Relaxed crystal structures

Ce2Co3Si5 (Ibam), relaxed in r2SCAN:
{"group": "Ibam", "cell": {"a": 9.586, "b": 11.205, "c": 5.639}, "sites": [["Ce", "8j", 0.2372, 0.3693, 0], ["Co", "4a", 0, 0, 0.25], ["Co", "8j", 0.1168, 0.6353, 0], ["Si", "4b", 0.5, 0, 0.25], ["Si", "8g", 0, 0.2382, 0.25], ["Si", "8j", 0.1472, 0.1059, 0]]}

Ce2Rh3Si5 (Ibam), relaxed in r2SCAN:
{"group": "Ibam", "cell": {"a": 9.911, "b": 11.698, "c": 5.835}, "sites": [["Ce", "8j", 0.2314, 0.3689, 0], ["Rh", "4a", 0, 0, 0.25], ["Rh", "8j", 0.1115, 0.6382, 0], ["Si", "4b", 0.5, 0, 0.25], ["Si", "8g", 0, 0.2257, 0.25], ["Si", "8j", 0.1513, 0.1076, 0]]}

Ce2Rh3Si5 (Ibam), relaxed in PBE:
{"group": "Ibam", "cell": {"a": 9.94, "b": 11.672, "c": 5.846}, "sites": [["Ce", "8j", 0.2319, 0.3684, 0], ["Rh", "4a", 0, 0, 0.25], ["Rh", "8j", 0.1111, 0.6385, 0], ["Si", "4b", 0.5, 0, 0.25], ["Si", "8g", 0, 0.2247, 0.25], ["Si", "8j", 0.153, 0.1073, 0]]}

Ce2Pt3Si5 (Ibam), relaxed in r2SCAN:
{"group": "Ibam", "cell": {"a": 9.985, "b": 11.592, "c": 6.111}, "sites": [["Ce", "8j", 0.2321, 0.371, 0], ["Pt", "4a", 0, 0, 0.25], ["Pt", "8j", 0.1102, 0.6362, 0], ["Si", "4b", 0.5, 0, 0.25], ["Si", "8g", 0, 0.2288, 0.25], ["Si", "8j", 0.1476, 0.1133, 0]]}

Ce2Ir3Si5 (Ibam), relaxed in r2SCAN:
{"group": "Ibam", "cell": {"a": 10.006, "b": 11.548, "c": 5.893}, "sites": [["Ce", "8j", 0.2306, 0.3698, 0], ["Ir", "4a", 0, 0, 0.25], ["Ir", "8j", 0.1145, 0.6391, 0], ["Si", "4b", 0.5, 0, 0.25], ["Si", "8g", 0, 0.2283, 0.25], ["Si", "8j", 0.1515, 0.1076, 0]]}

Ce2Rh3PtSi4 (Ibam), relaxed in r2SCAN:
{"group": "Ibam", "cell": {"a": 10.133, "b": 11.514, "c": 5.816}, "sites": [["Ce", "8j", 0.2486, 0.3751, 0], ["Pt", "4a", 0, 0, 0.25], ["Rh", "4b", 0.5, 0, 0.25], ["Rh", "8g", 0, 0.2495, 0.25], ["Si", "8j", 0.1263, 0.6252, 0], ["Si", "8j", 0.1317, 0.1283, 0]]}

Ce2RhPt4Si3 (Ibam), relaxed in r2SCAN:
{"group": "Ibam", "cell": {"a": 9.708, "b": 12.873, "c": 5.767}, "sites": [["Ce", "8j", 0.2654, 0.3698, 0], ["Si", "4a", 0, 0, 0.25], ["Si", "8j", 0.1366, 0.6062, 0], ["Rh", "4b", 0.5, 0, 0.25], ["Pt", "8g", 0, 0.2814, 0.25], ["Pt", "8j", 0.1189, 0.1216, 0]]}

Ce2IrPt4Si3 (Ibam), relaxed in r2SCAN:
{"group": "Ibam", "cell": {"a": 9.696, "b": 12.894, "c": 5.772}, "sites": [["Ce", "8j", 0.2649, 0.3703, 0], ["Si", "4a", 0, 0, 0.25], ["Si", "8j", 0.1373, 0.606, 0], ["Ir", "4b", 0.5, 0, 0.25], ["Pt", "8g", 0, 0.2807, 0.25], ["Pt", "8j", 0.1183, 0.1213, 0]]}

Ce2RhPt4Si3 (P4/nmm), relaxed in r2SCAN:
{"group": "P4/nmm", "origin": 2, "cell": {"a": 4.159, "c": 20.738}, "sites": [["Rh", "2a", 0.75, 0.25, 0], ["Si", "2c", 0.25, 0.25, 0.0566], ["Pt", "2c", 0.25, 0.25, 0.1679], ["Pt", "4f", 0.75, 0.25, 0.2608], ["Si", "2c", 0.25, 0.25, 0.3215], ["Pt", "2c", 0.25, 0.25, 0.4393], ["Si", "2b", 0.75, 0.25, 0.5], ["Ce", "2c", 0.25, 0.25, 0.8637], ["Ce", "2c", 0.25, 0.25, 0.6201]]}
